Relaxed point defects in BiIn2Te3 (Immm)

Each is one defect in a periodic cell, named by the atoms that it adds and removes. Nearby atoms may have rearranged, and its site needn't be the most stable one. Unless it was free, the lattice is the bulk crystal's, which may come from another functional.

One interstitial Ar atom (ArBi12In24Te36), relaxed in r2SCAN+rVV10 with the lattice free:
73
Lattice="-0.0508 -12.7241 -0.1085 -13.3452 19.0329 0.1392 -26.6392 57.0314 -13.1188" pbc="T T T"
Te -24.591 43.889 -11.32
In -24.528 47.666 -11.28
Te -29.074 56.927 -11.083
In -24.537 40.947 -11.031
In -28.916 47.406 -10.913
Te -28.924 50.59 -10.918
Te -24.494 50.6 -10.858
In -33.416 53.811 -10.895
In -28.961 53.771 -10.921
Te -33.411 56.994 -10.882
In -33.346 60.144 -10.875
Te -33.357 63.342 -10.861
In -24.186 45.783 -9.095
In -17.808 25.297 -8.839
Te -17.835 28.471 -8.814
In -21.919 31.39 -8.779
In -17.805 31.654 -8.804
Te -17.793 34.853 -8.755
Te -26.75 40.893 -8.776
In -22.254 38.077 -8.71
Te -22.295 41.182 -8.75
Ar -26.969 44.221 -8.743
Te -22.11 35.094 -8.622
In -26.732 50.679 -8.577
Te -26.699 47.687 -8.525
Bi -15.629 22.136 -6.643
Bi -15.595 28.487 -6.57
Te -20.062 25.345 -6.546
Bi -20.028 28.478 -6.546
Te -20.062 31.691 -6.494
Te -15.596 31.677 -6.524
Bi -19.978 34.881 -6.474
Te -24.503 38.101 -6.483
Bi -24.542 41.276 -6.473
Te -15.776 25.322 -6.375
Te -24.568 31.753 -6.374
Bi -24.513 34.976 -6.296
Te -8.996 9.484 -4.491
In -8.979 12.669 -4.452
Te -13.45 15.803 -4.359
In -13.414 19.003 -4.396
In -8.903 19.033 -4.372
Te -13.4 22.162 -4.362
In -13.412 25.34 -4.355
Te -8.912 15.84 -4.333
Te -17.855 22.169 -4.311
In -17.89 25.312 -4.325
Te -17.871 28.489 -4.299
In -17.819 31.684 -4.282
In -6.71 3.115 -2.199
Te -6.719 6.291 -2.215
In -11.202 9.419 -2.236
In -6.726 9.48 -2.236
Te -11.201 12.606 -2.158
Te -6.775 12.659 -2.217
Te -15.69 18.953 -2.197
Te -11.157 18.965 -2.168
In -15.704 15.788 -2.113
In -11.174 15.787 -2.114
In -15.645 22.132 -2.118
Te -15.631 25.323 -2.054
Bi -0.103 -6.435 -0.07
Te -4.588 -3.257 -0.061
Bi -4.568 -0.068 -0.027
Te -8.968 3.041 -0.013
Te -4.501 3.119 0.006
Bi -8.964 6.233 -0.017
Bi -4.448 6.293 0.006
Te -13.441 9.378 0.007
Te -8.957 9.431 0.041
Bi -8.908 12.626 0.026
Bi -13.495 18.918 0.029
Te -13.451 15.725 0.059
